Computed properties of Ca2CuInS4 (I-42m)

Ca2CuInS4 was modelled from Mg2CuInS4 (I-42m; itself a constructed crystal) by replacing Mg by Ca.

The geometry is from r2SCAN (our DFT code, 500 eV cutoff) under symmetry constraints. Single-point runs followed with the hybrid HSE06 (VASP).

Computing times, on virtual CPUs of a shared AMD EPYC server
Method | k-points | One run
r2SCAN (our DFT code) | 6×6×6 | 84 s on 1 CPU
r2SCAN+rVV10+SOC (our DFT code) | 6×6×6 | 94 s on 2 CPUs
DD-r2SCANH (our DFT code) | 4×4×4 | 1.7 min on 2 CPUs
HSE06 (VASP) | 4×4×4 | not given
One run is the wall time to compute the 8-atom cell from scratch, at fixed geometry with those k-points, plus any analysis of its bands, orbitals and charges, which differs between methods. One run of DD-r2SCANH (our DFT code) leaves out the run for its permittivity.

The formation energy's elemental references include the S8 molecule. For the thermal conductivity, force constants were fitted to randomly displaced supercells, with k-meshes of their own, for the phonons' Boltzmann equation with three-phonon, four-phonon and isotope scattering. The crystal is perfect, ordered and at its 0 K volume, and conduction and scattering by electrons are left out. With r2SCAN or PBEsol, half of about 90 measured crystals came within a fifth and nine in ten within a factor of 2, not counting the softest and most anharmonic, for which no value is given. Heat that tunnels between modes is added, by Wigner's formula. A learned potential lacks long-range dipole forces, and is typically 10 to 25% from DFT.

data_Ca2CuInS4
_symmetry_space_group_name_H-M 'I-42m'
_symmetry_Int_Tables_number 121
_cell_length_a 5.87
_cell_length_b 5.87
_cell_length_c 11.966
_cell_angle_alpha 90
_cell_angle_beta 90
_cell_angle_gamma 90
loop_
_atom_site_label
_atom_site_fract_x
_atom_site_fract_y
_atom_site_fract_z
Ca1 0 0.5 0.25
S1 0.2587 0.2587 0.3929
Cu1 0 0 0
In1 0 0 0.5

Property | Method and value
Band gap (eV) | r2SCAN gives 1.24, HSE06 gives 2.19
Formation energy (eV/atom) | r2SCAN gives −1.349
Volume per atom (Å³) | r2SCAN gives 25.77
Mean lattice thermal conductivity at 300 K (W/(m K)) | r2SCAN gives 2.03

In r2SCAN the gap is indirect; the valence edge is mainly Cu d and S p. Local-orbital vdW-DF in the program SIESTA disagrees on the volume per atom, giving 27.91 Å³.

At 0 K, r2SCAN finds no imaginary vibration at the zone centre.